Relaxed structures: P-3m1 Nd2O2Se(0001) on I-42d CuGaSe2(101)

8 cells of Nd2O2Se(0001) on 3 of CuGaSe2(101), with [1-100] along [11-1]; the film is strained by −1.7% and −4.2% in the plane and +2.8% along its normal. The learned potential PET-MAD placed the film on the substrate, for up to three pairs of terminations. DFT then relaxed up to 6 Å on each side of the interface, with the rest of the substrate held and the rest of the film rigid, and the same atoms of each slab alone.

The interface (30 Cu, 30 Ga, 48 Nd, 48 O and 84 Se atoms), relaxed in r2SCAN+rVV10:
240
Lattice="-2.7971 6.1885 0 -13.9858 -6.1885 0 0 0 60.48" pbc="T T F"
Se -15.368 -0.883 7.158
Se -9.774 -0.883 7.158
Se -4.179 -0.883 7.158
Se -12.672 -3.274 8.169
Se -9.874 2.914 8.169
Se -4.28 2.914 8.169
Ga -14.379 0.838 8.347
Ga -8.784 0.838 8.347
Ga -3.19 0.838 8.347
Ga -11.201 -1.532 8.943
Ga -5.606 -1.532 8.943
Ga -2.809 4.657 8.943
Se -12.502 0.423 9.722
Se -6.907 0.423 9.722
Se -1.313 0.423 9.722
Cu -13.873 -3.852 10.163
Cu -11.076 2.336 10.163
Cu -5.482 2.336 10.163
Se -15.382 -2.083 10.86
Se -9.787 -2.083 10.86
Se -6.99 4.105 10.86
Cu -14.018 -0.21 11.476
Cu -8.424 -0.21 11.476
Cu -2.829 -0.21 11.476
Se -12.592 -4.522 12.094
Se -9.795 1.666 12.094
Se -4.201 1.666 12.094
Ga -11.189 -2.662 12.735
Ga -8.392 3.527 12.735
Ga -2.797 3.527 12.735
Se -12.609 -0.798 13.359
Se -7.015 -0.798 13.359
Se -4.217 5.39 13.359
Ga -13.986 -5.124 13.982
Ga -11.189 1.065 13.982
Ga -5.594 1.065 13.982
Se -9.79 -3.251 14.625
Se -6.993 2.938 14.625
Se -1.399 2.938 14.625
Cu -13.986 -1.397 15.23
Cu -8.392 -1.397 15.23
Cu -5.594 4.791 15.23
Se -15.363 0.466 15.854
Se -9.768 0.466 15.854
Se -4.174 0.466 15.854
Cu -11.189 -3.859 16.477
Cu -8.392 2.329 16.477
Cu -2.797 2.329 16.477
Se -12.587 -2.006 17.082
Se -6.993 -2.006 17.082
Se -4.196 4.183 17.082
Ga -11.189 -0.133 17.725
Ga -5.594 -0.133 17.725
Ga -2.797 6.055 17.725
Se -12.609 1.73 18.349
Se -7.014 1.73 18.349
Se -1.42 1.73 18.349
Ga -13.986 -2.595 18.973
Ga -8.392 -2.595 18.973
Ga -5.594 3.593 18.973
Se -15.384 -0.722 19.616
Se -9.79 -0.722 19.616
Se -4.196 -0.722 19.616
Cu -13.986 1.131 20.22
Cu -8.392 1.131 20.22
Cu -2.797 1.131 20.22
Se -12.566 -3.194 20.844
Se -9.768 2.994 20.844
Se -4.174 2.994 20.844
Cu -11.189 -1.331 21.468
Cu -5.594 -1.331 21.468
Cu -2.797 4.858 21.468
Se -12.587 0.523 22.072
Se -6.993 0.523 22.072
Se -1.399 0.523 22.072
Ga -13.986 -3.793 22.715
Ga -11.189 2.396 22.715
Ga -5.594 2.396 22.715
Se -15.406 -1.93 23.339
Se -9.812 -1.93 23.339
Se -7.014 4.259 23.339
Ga -13.986 -0.066 23.963
Ga -8.392 -0.066 23.963
Ga -2.797 -0.066 23.963
Se -12.587 -4.382 24.606
Se -9.79 1.806 24.606
Se -4.196 1.806 24.606
Cu -11.189 -2.529 25.21
Cu -8.392 3.66 25.21
Cu -2.797 3.66 25.21
Se -12.566 -0.665 25.834
Se -6.971 -0.665 25.834
Se -4.174 5.523 25.834
Cu -13.961 -5.021 26.466
Cu -11.167 1.176 26.466
Cu -5.633 1.23 26.458
Se -15.338 -3.126 26.983
Se -9.743 -3.122 27.007
Se -7.038 3.077 27.1
Ga -13.962 -1.293 27.72
Ga -8.375 -1.268 27.723
Ga -5.613 4.936 27.707
Se -15.313 0.629 28.291
Se -9.781 0.61 28.336
Se -4.162 0.67 28.269
Ga -11.064 -3.689 28.931
Ga -2.707 2.553 28.897
Ga -8.353 2.455 29.064
Se -12.571 -1.913 29.632
Se -4.141 4.423 29.582
Se -7.043 -1.851 29.695
Cu -11.517 0.193 29.815
Cu -5.847 0.192 29.766
Cu -0.234 0.368 29.828
Se -10.014 -4.398 30.91
Se -7.076 1.792 30.93
Se -1.661 1.863 30.869
Cu -13.509 -3.429 31.208
Cu -8.711 -2.367 31.248
Cu -5.366 3.437 31.257
O -12.853 -3.555 33.064
O -9.268 -1.959 33.065
O -15.94 -1.23 33.206
O -5.762 -0.512 33.192
O -5.398 3.405 33.189
O -12.412 0.182 33.33
O -9.065 1.86 33.323
O -2.344 1.015 33.494
Nd -7.99 -0.145 33.717
Nd -14.645 0.549 33.711
Nd -11.511 -1.786 33.821
Nd -7.71 3.642 33.785
Nd -15.078 -3.29 33.866
Nd -4.529 1.287 33.889
Nd -11.203 2.07 33.878
Nd -4.139 5.223 33.895
Se -14.031 -5.347 35.889
Se -10.62 -3.823 35.869
Se -7.114 -2.241 35.863
Se -13.738 -1.496 35.875
Se -3.618 -0.765 35.915
Se -10.217 0.022 35.882
Se -6.754 1.601 35.874
Se -3.265 3.157 35.923
Nd -12.455 0.311 37.95
Nd -8.964 1.864 37.947
Nd -12.811 -3.55 37.959
Nd -9.309 -2.003 37.952
Nd -15.951 -1.229 37.957
Nd -5.815 -0.46 37.955
Nd -2.316 1.085 37.952
Nd -5.467 3.409 37.964
O -15.024 -3.274 38.594
O -11.527 -1.727 38.594
O -8.031 -0.18 38.594
O -14.674 0.593 38.594
O -4.535 1.367 38.594
O -11.178 2.14 38.594
O -7.681 3.688 38.594
O -4.185 5.235 38.594
O -12.807 -3.567 40.37
O -9.31 -2.019 40.37
O -15.953 -1.246 40.37
O -5.814 -0.472 40.37
O -12.457 0.301 40.37
O -2.317 1.075 40.37
O -8.96 1.848 40.37
O -5.464 3.395 40.37
Nd -15.022 -3.289 41.014
Nd -11.526 -1.742 41.014
Nd -8.03 -0.195 41.014
Nd -14.673 0.578 41.014
Nd -4.533 1.352 41.014
Nd -11.176 2.126 41.014
Nd -7.68 3.673 41.014
Nd -4.184 5.22 41.014
Se -14.089 -5.355 43.092
Se -10.593 -3.808 43.092
Se -7.096 -2.261 43.092
Se -13.74 -1.487 43.092
Se -3.6 -0.714 43.092
Se -10.243 0.06 43.092
Se -6.747 1.607 43.092
Se -3.25 3.154 43.092
Nd -12.807 -3.552 45.17
Nd -9.311 -2.005 45.17
Nd -15.954 -1.231 45.17
Nd -5.814 -0.458 45.17
Nd -12.458 0.316 45.17
Nd -2.318 1.089 45.17
Nd -8.961 1.863 45.17
Nd -5.465 3.41 45.17
O -15.024 -3.274 45.814
O -11.527 -1.727 45.814
O -8.031 -0.18 45.814
O -14.674 0.593 45.814
O -4.535 1.367 45.814
O -11.178 2.14 45.814
O -7.681 3.688 45.814
O -4.185 5.235 45.814
O -12.807 -3.567 47.59
O -9.31 -2.019 47.59
O -15.953 -1.246 47.59
O -5.814 -0.472 47.59
O -12.457 0.301 47.59
O -2.317 1.075 47.59
O -8.96 1.848 47.59
O -5.464 3.395 47.59
Nd -15.022 -3.289 48.235
Nd -11.526 -1.742 48.235
Nd -8.03 -0.195 48.235
Nd -14.673 0.578 48.235
Nd -4.533 1.352 48.235
Nd -11.176 2.126 48.235
Nd -7.68 3.673 48.235
Nd -4.184 5.22 48.235
Se -14.092 -5.342 50.381
Se -10.595 -3.795 50.381
Se -7.099 -2.248 50.381
Se -13.742 -1.475 50.381
Se -3.602 -0.701 50.381
Se -10.246 0.073 50.381
Se -6.749 1.62 50.381
Se -3.253 3.167 50.381
Nd -12.813 -3.534 52.52
Nd -9.317 -1.987 52.52
Nd -15.96 -1.213 52.52
Nd -5.82 -0.44 52.52
Nd -12.464 0.334 52.52
Nd -2.324 1.107 52.52
Nd -8.967 1.881 52.52
Nd -5.471 3.428 52.52
O -15.028 -3.263 53.156
O -11.532 -1.716 53.156
O -8.035 -0.168 53.156
O -14.678 0.605 53.156
O -4.539 1.379 53.156
O -11.182 2.152 53.156
O -7.686 3.699 53.156
O -4.189 5.247 53.156

The strained slab of P-3m1 Nd2O2Se(0001) alone (48 Nd, 48 O and 24 Se atoms), relaxed in r2SCAN+rVV10:
120
Lattice="-2.7971 6.1885 0 -13.9858 -6.1885 0 0 0 33.6" pbc="T T F"
O -12.792 -3.529 6.921
O -9.296 -1.982 6.921
O -15.939 -1.208 6.921
O -5.799 -0.435 6.921
O -12.442 0.339 6.921
O -2.303 1.112 6.921
O -8.946 1.886 6.921
O -5.449 3.433 6.921
Nd -15.008 -3.256 7.551
Nd -11.511 -1.709 7.551
Nd -8.015 -0.162 7.551
Nd -14.658 0.612 7.551
Nd -4.519 1.385 7.551
Nd -11.162 2.159 7.551
Nd -7.665 3.706 7.551
Nd -4.169 5.253 7.551
Se -14.076 -5.313 9.618
Se -10.58 -3.766 9.618
Se -7.083 -2.219 9.618
Se -13.726 -1.445 9.618
Se -3.587 -0.671 9.618
Se -10.23 0.102 9.618
Se -6.734 1.649 9.618
Se -3.237 3.196 9.618
Nd -12.795 -3.501 11.684
Nd -9.298 -1.954 11.684
Nd -15.942 -1.181 11.684
Nd -5.802 -0.407 11.684
Nd -12.445 0.367 11.684
Nd -2.305 1.14 11.684
Nd -8.949 1.914 11.684
Nd -5.452 3.461 11.684
O -15.011 -3.223 12.327
O -11.515 -1.676 12.327
O -8.018 -0.129 12.327
O -14.662 0.645 12.327
O -4.522 1.419 12.327
O -11.165 2.192 12.327
O -7.669 3.739 12.327
O -4.172 5.286 12.327
O -12.794 -3.515 14.103
O -9.298 -1.968 14.103
O -15.941 -1.194 14.103
O -5.801 -0.421 14.103
O -12.444 0.353 14.103
O -2.305 1.126 14.103
O -8.948 1.9 14.103
O -5.452 3.447 14.103
Nd -15.01 -3.238 14.748
Nd -11.513 -1.691 14.748
Nd -8.017 -0.143 14.748
Nd -14.66 0.63 14.748
Nd -4.521 1.404 14.748
Nd -11.164 2.177 14.748
Nd -7.667 3.724 14.748
Nd -4.171 5.271 14.748
Se -14.077 -5.303 16.825
Se -10.58 -3.756 16.825
Se -7.084 -2.209 16.825
Se -13.727 -1.436 16.825
Se -3.587 -0.662 16.825
Se -10.231 0.111 16.825
Se -6.734 1.659 16.825
Se -3.238 3.206 16.825
Nd -12.795 -3.5 18.904
Nd -9.298 -1.953 18.904
Nd -15.942 -1.18 18.904
Nd -5.802 -0.406 18.904
Nd -12.445 0.367 18.904
Nd -2.305 1.141 18.904
Nd -8.949 1.914 18.904
Nd -5.452 3.461 18.904
O -15.011 -3.223 19.548
O -11.515 -1.676 19.548
O -8.018 -0.129 19.548
O -14.662 0.645 19.548
O -4.522 1.419 19.548
O -11.165 2.192 19.548
O -7.669 3.739 19.548
O -4.172 5.286 19.548
O -12.794 -3.515 21.323
O -9.298 -1.968 21.323
O -15.941 -1.194 21.323
O -5.801 -0.421 21.323
O -12.444 0.353 21.323
O -2.305 1.126 21.323
O -8.948 1.9 21.323
O -5.452 3.447 21.323
Nd -15.01 -3.238 21.968
Nd -11.513 -1.691 21.968
Nd -8.017 -0.143 21.968
Nd -14.66 0.63 21.968
Nd -4.521 1.404 21.968
Nd -11.164 2.177 21.968
Nd -7.667 3.724 21.968
Nd -4.171 5.271 21.968
Se -14.079 -5.291 24.114
Se -10.583 -3.744 24.114
Se -7.086 -2.196 24.114
Se -13.729 -1.423 24.114
Se -3.59 -0.649 24.114
Se -10.233 0.124 24.114
Se -6.737 1.671 24.114
Se -3.24 3.218 24.114
Nd -12.801 -3.482 26.253
Nd -9.304 -1.935 26.253
Nd -15.947 -1.162 26.253
Nd -5.808 -0.388 26.253
Nd -12.451 0.385 26.253
Nd -2.311 1.159 26.253
Nd -8.954 1.933 26.253
Nd -5.458 3.48 26.253
O -15.015 -3.211 26.89
O -11.519 -1.664 26.89
O -8.023 -0.117 26.89
O -14.666 0.657 26.89
O -4.526 1.43 26.89
O -11.169 2.204 26.89
O -7.673 3.751 26.89
O -4.176 5.298 26.89

The interface (30 Cu, 30 Ga, 48 Nd, 48 O and 84 Se atoms), relaxed in r2SCAN+rVV10:
240
Lattice="-2.7971 6.1885 0 -13.9858 -6.1885 0 0 0 60.48" pbc="T T F"
Se -12.968 1.667 7.123
Se -7.374 1.667 7.123
Se -1.78 1.667 7.123
Cu -14.066 -5.806 7.814
Cu -11.269 0.382 7.814
Cu -5.675 0.382 7.814
Cu -14.308 -3.24 8.409
Cu -8.714 -3.24 8.409
Cu -5.917 2.949 8.409
Se -15.28 -0.962 8.706
Se -9.686 -0.962 8.706
Se -4.092 -0.962 8.706
Ga -13.901 1.01 9.215
Ga -8.307 1.01 9.215
Ga -2.712 1.01 9.215
Se -12.566 -3.348 9.96
Se -9.768 2.841 9.96
Se -4.174 2.84 9.96
Ga -11.184 -1.436 10.556
Ga -5.59 -1.436 10.556
Ga -2.793 4.752 10.556
Se -12.591 0.419 11.195
Se -6.996 0.419 11.195
Se -1.402 0.419 11.195
Cu -13.991 -3.923 11.798
Cu -11.194 2.265 11.798
Cu -5.6 2.265 11.798
Se -15.363 -2.063 12.422
Se -9.768 -2.063 12.422
Se -6.971 4.126 12.422
Cu -13.986 -0.2 13.046
Cu -8.392 -0.199 13.046
Cu -2.797 -0.199 13.046
Se -12.587 -4.535 13.65
Se -9.79 1.654 13.65
Se -4.196 1.654 13.65
Ga -11.189 -2.662 14.293
Ga -8.392 3.527 14.293
Ga -2.797 3.527 14.293
Se -12.609 -0.798 14.917
Se -7.015 -0.798 14.917
Se -4.217 5.39 14.917
Ga -13.986 -5.124 15.541
Ga -11.189 1.065 15.541
Ga -5.594 1.065 15.541
Se -9.79 -3.251 16.184
Se -6.993 2.938 16.184
Se -1.399 2.938 16.184
Cu -13.986 -1.397 16.788
Cu -8.392 -1.397 16.788
Cu -5.594 4.791 16.788
Se -15.363 0.466 17.412
Se -9.768 0.466 17.412
Se -4.174 0.466 17.412
Cu -11.189 -3.859 18.036
Cu -8.392 2.329 18.036
Cu -2.797 2.329 18.036
Se -12.587 -2.006 18.64
Se -6.993 -2.006 18.64
Se -4.196 4.183 18.64
Ga -11.189 -0.133 19.283
Ga -5.594 -0.133 19.283
Ga -2.797 6.055 19.283
Se -12.609 1.73 19.907
Se -7.014 1.73 19.907
Se -1.42 1.73 19.907
Ga -13.986 -2.595 20.531
Ga -8.392 -2.595 20.531
Ga -5.594 3.593 20.531
Se -15.384 -0.722 21.174
Se -9.79 -0.722 21.174
Se -4.196 -0.722 21.174
Cu -13.986 1.131 21.779
Cu -8.392 1.131 21.779
Cu -2.797 1.131 21.779
Se -12.566 -3.194 22.402
Se -9.768 2.994 22.402
Se -4.174 2.994 22.402
Cu -11.189 -1.331 23.026
Cu -5.594 -1.331 23.026
Cu -2.797 4.858 23.026
Se -12.587 0.523 23.631
Se -6.993 0.523 23.631
Se -1.399 0.523 23.631
Ga -13.986 -3.793 24.274
Ga -11.189 2.396 24.274
Ga -5.594 2.396 24.274
Se -15.406 -1.93 24.897
Se -9.812 -1.93 24.897
Se -7.014 4.259 24.897
Ga -13.986 -0.066 25.521
Ga -8.392 -0.066 25.521
Ga -2.797 -0.066 25.521
Se -12.617 -4.402 26.18
Se -9.756 1.815 26.153
Se -4.155 1.829 26.179
Cu -11.244 -2.523 26.74
Cu -8.358 3.666 26.83
Cu -2.71 3.655 26.89
Se -12.606 -0.652 27.372
Se -6.933 -0.603 27.358
Se -4.147 5.543 27.396
Cu -11.1 1.115 28.01
Cu -13.932 -4.984 28.133
Cu -5.42 1.14 28.101
Se -9.632 -3.113 28.397
Se -6.846 3.055 28.594
Se -1.394 2.983 28.832
Ga -8.463 -1.072 29.159
Ga -14.025 -1.24 29.277
Ga -2.751 -1.172 29.308
Ga -11.421 -3.584 29.822
Ga -8.783 2.719 29.877
Se -9.886 0.659 30.029
Se -4.251 0.529 30.097
Se -15.403 0.604 30.078
Se -12.176 -1.594 30.734
Ga -2.877 2.389 30.806
Se -7.179 -1.806 30.992
Se -4.033 4.457 31.044
O -2.577 2.111 32.66
O -12.935 1.387 33.148
O -6.334 0.699 33.223
O -9.803 -0.971 33.25
O -16.376 -0.176 33.325
O -9.391 2.846 33.337
O -6.084 4.482 33.337
O -13.335 -2.524 33.388
Nd -1.828 0.024 33.739
Nd -5.099 2.471 33.724
Nd -8.847 -3.007 33.767
Nd -5.441 -1.404 33.837
Nd -12.004 -0.676 33.797
Nd -12.331 -4.538 33.86
Nd -15.47 -2.201 33.882
Nd -8.534 0.842 33.889
Se -4.064 0.432 35.814
Se -3.747 4.207 35.846
Se -14.621 -4.308 35.874
Se -11.059 -2.731 35.895
Se -7.589 -1.197 35.914
Se -14.216 -0.401 35.91
Se -10.755 1.134 35.901
Se -7.21 2.696 35.898
Nd -13.289 -2.463 37.942
Nd -9.8 -0.916 37.95
Nd -16.439 -0.141 37.947
Nd -6.303 0.635 37.94
Nd -9.448 2.948 37.945
Nd -5.957 4.501 37.941
Nd -12.941 1.409 37.952
Nd -2.806 2.178 37.951
O -12.364 -4.505 38.589
O -8.868 -2.958 38.589
O -15.511 -2.184 38.589
O -5.371 -1.411 38.589
O -12.014 -0.637 38.589
O -1.875 0.137 38.589
O -8.518 0.91 38.589
O -5.021 2.457 38.589
O -13.293 -2.476 40.365
O -9.797 -0.929 40.365
O -16.44 -0.156 40.365
O -6.301 0.618 40.365
O -12.944 1.391 40.365
O -2.804 2.165 40.365
O -9.447 2.939 40.365
O -5.951 4.486 40.365
Nd -12.363 -4.52 41.01
Nd -8.866 -2.973 41.01
Nd -15.509 -2.199 41.01
Nd -5.37 -1.425 41.01
Nd -12.013 -0.652 41.01
Nd -1.873 0.122 41.01
Nd -8.517 0.895 41.01
Nd -5.02 2.442 41.01
Se -14.576 -4.265 43.087
Se -11.08 -2.718 43.087
Se -7.583 -1.171 43.087
Se -14.227 -0.397 43.087
Se -4.087 0.377 43.087
Se -10.73 1.15 43.087
Se -7.234 2.697 43.087
Se -3.737 4.244 43.087
Nd -13.294 -2.462 45.166
Nd -9.798 -0.915 45.166
Nd -16.441 -0.141 45.166
Nd -6.301 0.632 45.166
Nd -12.945 1.406 45.166
Nd -2.805 2.179 45.166
Nd -9.448 2.953 45.166
Nd -5.952 4.5 45.166
O -12.364 -4.505 45.81
O -8.868 -2.958 45.81
O -15.511 -2.184 45.81
O -5.371 -1.411 45.81
O -12.014 -0.637 45.81
O -1.875 0.137 45.81
O -8.518 0.91 45.81
O -5.021 2.457 45.81
O -13.293 -2.476 47.585
O -9.797 -0.929 47.585
O -16.44 -0.156 47.585
O -6.301 0.618 47.585
O -12.944 1.391 47.585
O -2.804 2.165 47.585
O -9.447 2.939 47.585
O -5.951 4.486 47.585
Nd -12.363 -4.52 48.23
Nd -8.866 -2.973 48.23
Nd -15.509 -2.199 48.23
Nd -5.37 -1.425 48.23
Nd -12.013 -0.652 48.23
Nd -1.873 0.122 48.23
Nd -8.517 0.895 48.23
Nd -5.02 2.442 48.23
Se -14.579 -4.252 50.376
Se -11.082 -2.705 50.376
Se -7.586 -1.158 50.376
Se -14.229 -0.384 50.376
Se -4.089 0.389 50.376
Se -10.733 1.163 50.376
Se -7.236 2.71 50.376
Se -3.74 4.257 50.376
Nd -13.3 -2.444 52.515
Nd -9.804 -0.897 52.515
Nd -16.447 -0.123 52.515
Nd -6.307 0.651 52.515
Nd -12.95 1.424 52.515
Nd -2.811 2.198 52.515
Nd -9.454 2.971 52.515
Nd -5.958 4.518 52.515
O -12.368 -4.493 53.152
O -8.872 -2.946 53.152
O -15.515 -2.172 53.152
O -5.375 -1.399 53.152
O -12.018 -0.625 53.152
O -1.879 0.148 53.152
O -8.522 0.922 53.152
O -5.026 2.469 53.152
